Relaxed point defects in Tm3Ru2Ga9 (Immm)

Each is one defect in a periodic cell, named by the atoms that it adds and removes. Nearby atoms may have rearranged, and its site needn't be the most stable one. Unless it was free, the lattice is the bulk crystal's, which may come from another functional.

One Tm vacancy (Ga36Ru8Tm11), relaxed in r2SCAN:
55
Lattice="-6.25 4.6902 6.1514 -6.25 4.6902 -6.1514 -16.6666 0 0" pbc="T T T"
Ga -20.854 3.431 -4.359
Ga -8.308 3.44 -4.365
Ga -20.858 5.941 -4.365
Ga -8.312 5.95 -4.359
Ga -12.505 3.421 -4.267
Ga -16.662 5.96 -4.267
Ga -16.665 3.424 -4.249
Ga -12.501 5.956 -4.249
Tm -18.773 4.688 -2.467
Tm -10.393 4.692 -2.467
Tm -6.25 4.69 -2.495
Tm -14.583 4.69 -2.447
Ga -4.169 2.659 -1.657
Ga -24.997 6.721 -1.657
Ga -16.669 2.64 -1.573
Ga -12.5 2.66 -1.647
Ga -8.328 2.659 -1.644
Ga -20.839 6.722 -1.644
Ga -16.666 6.72 -1.647
Ga -12.497 6.741 -1.573
Tm -12.448 0.003 0
Tm -8.333 0 0
Ru -18.795 3.127 0
Ru -14.547 3.107 0
Ru -10.405 3.058 0
Ru -6.247 3.065 0
Ga -20.861 4.698 0
Ga -16.689 4.692 0
Ga -12.478 4.688 0
Ga -8.306 4.682 0
Ru -22.919 6.315 0
Ru -18.762 6.322 0
Ru -14.619 6.273 0
Ru -10.371 6.253 0
Tm -16.718 9.378 0
Ga -16.669 2.64 1.573
Ga -12.5 2.66 1.647
Ga -8.328 2.659 1.644
Ga -20.839 6.722 1.644
Ga -16.666 6.72 1.647
Ga -12.497 6.741 1.573
Ga -4.169 2.659 1.657
Ga -24.997 6.721 1.657
Tm -14.583 4.69 2.447
Tm -18.773 4.688 2.467
Tm -10.393 4.692 2.467
Tm -6.25 4.69 2.495
Ga -16.665 3.424 4.249
Ga -12.501 5.956 4.249
Ga -12.505 3.421 4.267
Ga -16.662 5.96 4.267
Ga -20.854 3.431 4.359
Ga -8.308 3.44 4.365
Ga -20.858 5.941 4.365
Ga -8.312 5.95 4.359
